Relaxed point defects in SrIn2P2 (R-3m)

Each is one defect in a periodic cell, named by the atoms that it adds and removes. Nearby atoms may have rearranged, and its site needn't be the most stable one. Unless it was free, the lattice is the bulk crystal's, which may come from another functional.

One interstitial H atom (HIn20P20Sr10, charge +1), loosely relaxed in r2SCAN:
51
Lattice="-10.3219 3.5756 0 -4.1288 -4.7675 -8.9566 -6.1931 -5.9593 8.9566" pbc="T T T"
P -10.322 -3.574 -6.982
P -6.195 -3.574 -6.98
In -6.204 -5.955 -5.888
In -12.384 -2.37 -5.876
In -8.26 -2.384 -5.856
In -14.45 -5.972 -3.086
In -10.317 -5.982 -3.079
In -6.327 -6.048 -3.106
In -12.24 -2.464 -3.1
In -8.234 -2.387 -3.078
In -4.116 -2.22 -3.102
In -10.31 1.194 -3.085
P -14.441 -1.194 -2.205
P -10.31 -8.346 -1.942
P -16.515 -4.788 -1.936
P -12.379 -4.788 -1.942
P -8.266 -4.766 -1.931
P -10.294 -1.189 -1.932
P -6.191 -1.174 -1.933
P -2.042 -1.179 -1.93
H -14.452 -1.202 -0.739
Sr -10.31 -10.71 0.014
Sr -16.516 -7.165 0.014
Sr -12.38 -7.165 0.013
Sr -8.261 -7.154 0.018
Sr -14.452 -3.664 0.031
Sr -10.329 -3.582 0.025
Sr -6.26 -3.535 0.032
Sr -12.313 0.044 0.03
Sr -8.247 0.014 0.026
Sr -4.125 0.012 0.016
P -6.185 -5.952 1.933
P -12.406 -2.374 1.929
P -4.134 -2.392 1.935
P -18.58 -5.955 1.974
P -14.453 -5.969 1.971
P -10.326 -5.958 1.966
P -8.271 -2.378 1.971
P -10.319 1.203 1.981
In -10.323 -8.339 3.075
In -16.513 -4.754 3.088
In -12.391 -4.756 3.089
In -8.254 -4.771 3.089
In -14.456 -1.189 3.086
In -10.342 -1.193 3.089
In -6.195 -1.192 3.091
In -8.241 -4.755 5.876
In -12.388 -4.744 5.876
In -14.456 -1.213 5.875
P -14.451 -3.578 7.019
P -10.313 -3.575 7.009
